Relaxed crystal structures

Li2CoGeO4 (Pmn21), relaxed in r2SCAN+U:
{"group": "Pmn2_1", "cell": {"a": 6.282, "b": 5.474, "c": 5.012}, "sites": [["Li", "4b", 0.2487, 0.1665, 0], ["Co", "2a", 0, 0.333, 0.499], ["Ge", "2a", 0, 0.6726, 0.9938], ["O", "2a", 0, 0.3654, 0.1019], ["O", "2a", 0, 0.6717, 0.6421], ["O", "4b", 0.229, 0.8259, 0.1089]]}

Li2CoO3 (Fddd), relaxed in HSE06:
{"group": "Fddd", "origin": 2, "cell": {"a": 5.646, "b": 8.03, "c": 16.626}, "sites": [["Co", "16g", 0.125, 0.125, 0.7104], ["Li", "16g", 0.125, 0.125, 0.0454], ["Li", "16g", 0.125, 0.125, 0.8768], ["O", "16e", 0.844, 0.125, 0.125], ["O", "32h", 0.6387, 0.3606, 0.0341]]}

LiCo3Ge2O8 (R-3m), relaxed in r2SCAN+U:
{"group": "R-3m", "cell": {"a": 5.847, "c": 14.116}, "sites": [["Li", "3b", 0, 0, 0.5], ["Co", "9e", 0.5, 0, 0], ["Ge", "6c", 0, 0, 0.1209], ["O", "6c", 0, 0, 0.2475], ["O", "18h", 0.1662, 0.8338, 0.0815]]}

LiCo3Ge2O8 (C2/m), relaxed in r2SCAN+U:
{"group": "C2/m", "cell": {"a": 10.194, "b": 5.821, "c": 5.829, "beta": 126.25}, "sites": [["Li", "2d", 0, 0.5, 0.5], ["Co", "2b", 0, 0.5, 0], ["Co", "4e", 0.25, 0.25, 0], ["Ge", "4i", 0.1259, 0, 0.3622], ["O", "4i", 0.2538, 0, 0.7434], ["O", "4i", 0.25, 0, 0.2445], ["O", "8j", 0.0032, 0.2515, 0.2452]]}

LiCo3Ge2O8 (C2/c), relaxed in r2SCAN+U:
{"group": "C2/c", "cell": {"a": 10.187, "b": 5.772, "c": 11.724, "beta": 125.96}, "sites": [["Li", "4c", 0.25, 0.25, 0], ["Co", "4b", 0, 0.5, 0], ["Co", "4d", 0.25, 0.25, 0.5], ["Co", "4e", 0, 0.5124, 0.25], ["Ge", "8f", 0.1322, -0.0011, 0.1871], ["O", "8f", 0.255, 0.0014, 0.3743], ["O", "8f", 0.2536, -0.0006, 0.1254], ["O", "8f", 0.0055, 0.2519, 0.124], ["O", "8f", 0.0033, 0.7522, 0.1215]]}
